Relaxed crystal structures

Na3FeAgH6 (R-3m), relaxed in r2SCAN:
{"group": "R-3m", "cell": {"a": 9.447, "c": 5.265}, "sites": [["Na", "9d", 0.5, 0, 0.5], ["Fe", "3a", 0, 0, 0], ["Ag", "3b", 0, 0, 0.5], ["H", "18h", 0.0816, 0.9184, 0.1749]]}

CaYFeH5 (Imm2), relaxed in r2SCAN:
{"group": "Imm2", "cell": {"a": 4.852, "b": 4.84, "c": 7.021}, "sites": [["Fe", "2a", 0, 0, 0], ["Y", "2b", 0, 0.5, 0.2418], ["Ca", "2b", 0, 0.5, 0.7417], ["H", "2a", 0, 0, 0.2317], ["H", "8e", 0.233, 0.2331, 0.9881]]}

CaLaFeH5 (Imm2), relaxed in r2SCAN:
{"group": "Imm2", "cell": {"a": 4.982, "b": 5.079, "c": 7.252}, "sites": [["Fe", "2a", 0, 0, 0], ["La", "2b", 0, 0.5, 0.2428], ["Ca", "2b", 0, 0.5, 0.7424], ["H", "2a", 0, 0, 0.227], ["H", "8e", 0.227, 0.226, 0.9898]]}

LaMgFeH5 (Imm2), relaxed in r2SCAN:
{"group": "Imm2", "cell": {"a": 4.796, "b": 4.949, "c": 6.999}, "sites": [["Fe", "2a", 0, 0, 0], ["La", "2b", 0, 0.5, 0.2384], ["Mg", "2b", 0, 0.5, 0.7371], ["H", "2a", 0, 0, 0.2282], ["H", "8e", 0.2304, 0.231, 0.987]]}

NaThFeH5 (Imm2), relaxed in r2SCAN:
{"group": "Imm2", "cell": {"a": 4.777, "b": 4.945, "c": 7}, "sites": [["Fe", "2a", 0, 0, 0], ["Th", "2b", 0, 0.5, 0.2455], ["Na", "2b", 0, 0.5, 0.7468], ["H", "2a", 0, 0, 0.233], ["H", "8e", 0.2332, 0.2313, 0.9923]]}

LiThFeH5 (Imm2), relaxed in r2SCAN:
{"group": "Imm2", "cell": {"a": 4.611, "b": 4.9, "c": 6.872}, "sites": [["Fe", "2a", 0, 0, 0], ["Th", "2b", 0, 0.5, 0.2417], ["Li", "2b", 0, 0.5, 0.7402], ["H", "2a", 0, 0, 0.2352], ["H", "8e", 0.2386, 0.2335, 0.9916]]}

LiThFeH5 (P-4m2), relaxed in r2SCAN:
{"group": "P-4m2", "cell": {"a": 4.774, "c": 6.86}, "sites": [["Th", "1a", 0, 0, 0], ["Th", "1c", 0.5, 0.5, 0.5], ["Li", "1b", 0.5, 0.5, 0], ["Li", "1d", 0, 0, 0.5], ["Fe", "2g", 0, 0.5, 0.2563], ["H", "2g", 0, 0.5, 0.491], ["H", "8l", 0.2404, 0.2705, 0.2416]]}

LiThFeH5 (C2221), relaxed in r2SCAN:
{"group": "C222_1", "cell": {"a": 6.877, "b": 6.729, "c": 6.72}, "sites": [["Fe", "4a", 0.2598, 0, 0], ["Th", "4b", 0, 0.7665, 0.25], ["Li", "4b", 0, 0.2634, 0.25], ["H", "4a", 0.4939, 0, 0], ["H", "8c", 0.2541, 0.236, -0.0058], ["H", "8c", 0.247, 0.0153, 0.2354]]}
